Relaxed crystal structures

Cs2Mg3SnP4 (Cm), relaxed in r2SCAN:
{"group": "Cm", "cell": {"a": 18.979, "b": 4.3, "c": 7.491, "beta": 113.36}, "sites": [["Cs", "2a", 0, 0, 0], ["Cs", "2a", 0.4971, 0, 0.5049], ["Mg", "2a", 0.1826, 0, 0.8402], ["Mg", "2a", 0.2924, 0, 0.6165], ["Mg", "2a", 0.6807, 0, 0.3621], ["Sn", "2a", 0.7991, 0, 0.1507], ["P", "2a", 0.1447, 0, 0.48], ["P", "2a", 0.3422, 0, 0.0129], ["P", "2a", 0.6543, 0, 0.9916], ["P", "2a", 0.8419, 0, 0.5142]]}

Cs2Mg3SnP4 (Ibam), relaxed in r2SCAN:
{"group": "Ibam", "cell": {"a": 6.165, "b": 12.327, "c": 14.946}, "sites": [["Cs", "8j", 0.2465, 0.3772, 0], ["Sn", "4a", 0, 0, 0.25], ["Mg", "4b", 0.5, 0, 0.25], ["Mg", "8g", 0, 0.2542, 0.25], ["P", "16k", 0.241, 0.123, 0.1559]]}
